Relaxed structures from a DFT study of a single Rh adatom on Rh(111) with Ge in a quarter of its top layer

They can include metastable forms and reference structures, such as a clean host or a free molecule. Learned potentials proposed many of the starting structures, and made any amorphous part.

A clean slab (Ge4Rh60, net moment 4.3 μB), relaxed in r2SCAN+rVV10 with the first 32 atoms held:
64
Lattice="10.7147 0 0 5.3573 9.2792 0 0 0 22.1" pbc="T T F"
Rh 1.339 0.773 2
Rh 4.018 0.773 2
Rh 6.696 0.773 2
Rh 9.375 0.773 2
Rh 2.679 3.093 2
Rh 5.357 3.093 2
Rh 8.036 3.093 2
Rh 10.714 3.093 2
Rh 4.018 5.413 2
Rh 6.697 5.413 2
Rh 9.375 5.413 2
Rh 12.054 5.413 2
Rh 5.357 7.732 2
Rh 8.036 7.732 2
Rh 10.714 7.732 2
Rh 13.393 7.732 2
Rh 2.679 1.546 4.187
Rh 5.357 1.546 4.187
Rh 8.036 1.546 4.187
Rh 10.715 1.546 4.187
Rh 4.018 3.866 4.187
Rh 6.697 3.866 4.187
Rh 9.375 3.866 4.187
Rh 12.054 3.866 4.187
Rh 5.357 6.186 4.187
Rh 8.036 6.186 4.187
Rh 10.714 6.186 4.187
Rh 13.393 6.186 4.187
Rh 6.697 8.506 4.187
Rh 9.375 8.506 4.187
Rh 12.054 8.506 4.187
Rh 14.733 8.506 4.187
Rh 4.018 2.32 6.336
Rh 9.375 2.32 6.336
Rh 6.697 6.959 6.336
Rh 12.054 6.959 6.336
Rh 5.357 0.002 6.357
Rh 10.714 0.002 6.357
Rh 1.341 2.319 6.357
Rh 6.699 2.319 6.357
Rh 5.356 4.638 6.357
Rh 8.035 4.641 6.357
Rh 10.713 4.638 6.357
Rh 13.393 4.641 6.357
Rh 4.02 6.959 6.357
Rh 9.377 6.959 6.357
Rh 8.034 9.277 6.357
Rh 13.392 9.277 6.357
Rh 3.981 0.78 8.507
Rh 9.338 0.78 8.507
Rh 2.703 3.121 8.507
Rh 5.37 3.057 8.507
Rh 8.06 3.121 8.507
Rh 10.727 3.057 8.507
Rh 6.659 5.42 8.507
Rh 12.017 5.42 8.507
Rh 8.048 7.697 8.507
Rh 13.405 7.697 8.507
Rh 5.382 7.761 8.507
Rh 10.739 7.761 8.507
Ge 1.339 0.773 8.552
Ge 6.696 0.773 8.552
Ge 4.018 5.413 8.552
Ge 9.375 5.413 8.552

A clean slab (Ge4Rh60), relaxed in PBEsol with the first 32 atoms held:
64
Lattice="10.692 0 0 5.346 9.2596 0 0 0 22.0534" pbc="T T F"
Rh 1.336 0.771 1.996
Rh 4.009 0.771 1.996
Rh 6.682 0.771 1.996
Rh 9.355 0.771 1.996
Rh 2.673 3.086 1.996
Rh 5.346 3.086 1.996
Rh 8.019 3.086 1.996
Rh 10.692 3.086 1.996
Rh 4.009 5.401 1.996
Rh 6.682 5.401 1.996
Rh 9.355 5.401 1.996
Rh 12.028 5.401 1.996
Rh 5.346 7.716 1.996
Rh 8.019 7.716 1.996
Rh 10.692 7.716 1.996
Rh 13.365 7.716 1.996
Rh 2.673 1.543 4.178
Rh 5.346 1.543 4.178
Rh 8.019 1.543 4.178
Rh 10.692 1.543 4.178
Rh 4.009 3.858 4.178
Rh 6.682 3.858 4.178
Rh 9.355 3.858 4.178
Rh 12.028 3.858 4.178
Rh 5.346 6.173 4.178
Rh 8.019 6.173 4.178
Rh 10.692 6.173 4.178
Rh 13.365 6.173 4.178
Rh 6.682 8.488 4.178
Rh 9.355 8.488 4.178
Rh 12.028 8.488 4.178
Rh 14.701 8.488 4.178
Rh -0.001 0 6.339
Rh 2.673 0 6.339
Rh 5.345 0 6.339
Rh 8.019 0 6.339
Rh 1.336 2.315 6.339
Rh 4.009 2.315 6.325
Rh 6.682 2.315 6.339
Rh 9.355 2.315 6.325
Rh 2.672 4.629 6.339
Rh 5.346 4.629 6.339
Rh 8.018 4.629 6.339
Rh 10.692 4.629 6.339
Rh 4.009 6.945 6.339
Rh 6.682 6.944 6.325
Rh 9.355 6.945 6.339
Rh 12.028 6.944 6.325
Ge 1.336 0.771 8.54
Rh 4.009 0.779 8.484
Ge 6.682 0.771 8.54
Rh 9.355 0.779 8.484
Rh 2.679 3.083 8.484
Rh 5.339 3.083 8.484
Rh 8.025 3.083 8.484
Rh 10.685 3.083 8.484
Ge 4.009 5.401 8.54
Rh 6.682 5.409 8.484
Ge 9.355 5.401 8.54
Rh 12.028 5.409 8.484
Rh 5.353 7.712 8.484
Rh 8.012 7.712 8.484
Rh 10.699 7.712 8.484
Rh 13.358 7.712 8.484

A clean slab (Ge4Rh60), relaxed in RPBE with the first 32 atoms held:
64
Lattice="10.9002 0 0 5.4501 9.4399 0 0 0 22.4828" pbc="T T F"
Rh 1.362 0.786 2.035
Rh 4.087 0.786 2.035
Rh 6.812 0.786 2.035
Rh 9.538 0.786 2.035
Rh 2.725 3.146 2.035
Rh 5.45 3.146 2.035
Rh 8.175 3.146 2.035
Rh 10.9 3.146 2.035
Rh 4.087 5.506 2.035
Rh 6.812 5.506 2.035
Rh 9.537 5.506 2.035
Rh 12.263 5.506 2.035
Rh 5.45 7.866 2.035
Rh 8.175 7.866 2.035
Rh 10.9 7.866 2.035
Rh 13.625 7.866 2.035
Rh 2.725 1.573 4.26
Rh 5.45 1.573 4.26
Rh 8.175 1.573 4.26
Rh 10.9 1.573 4.26
Rh 4.087 3.933 4.26
Rh 6.812 3.933 4.26
Rh 9.537 3.933 4.26
Rh 12.263 3.933 4.26
Rh 5.45 6.293 4.26
Rh 8.175 6.293 4.26
Rh 10.9 6.293 4.26
Rh 13.625 6.293 4.26
Rh 6.812 8.653 4.26
Rh 9.537 8.653 4.26
Rh 12.263 8.653 4.26
Rh 14.988 8.653 4.26
Rh 4.087 2.36 6.443
Rh 9.538 2.36 6.443
Rh 6.812 7.08 6.443
Rh 12.263 7.08 6.443
Rh 5.448 0.003 6.46
Rh 10.899 0.003 6.46
Rh 1.366 2.36 6.46
Rh 6.816 2.36 6.46
Rh 5.448 4.717 6.46
Rh 8.174 4.722 6.46
Rh 10.899 4.717 6.46
Rh 13.624 4.722 6.46
Rh 4.09 7.08 6.46
Rh 9.541 7.08 6.46
Rh 8.173 9.437 6.46
Rh 13.624 9.437 6.46
Rh 4.03 0.794 8.649
Rh 9.481 0.794 8.649
Rh 5.472 3.093 8.649
Rh 10.922 3.093 8.649
Rh 2.76 3.192 8.649
Rh 8.21 3.192 8.649
Rh 6.755 5.514 8.649
Rh 12.206 5.514 8.649
Rh 8.197 7.813 8.649
Rh 13.647 7.813 8.649
Rh 5.485 7.912 8.649
Rh 10.935 7.912 8.649
Ge 1.362 0.786 8.696
Ge 6.812 0.786 8.696
Ge 4.087 5.506 8.696
Ge 9.537 5.506 8.696
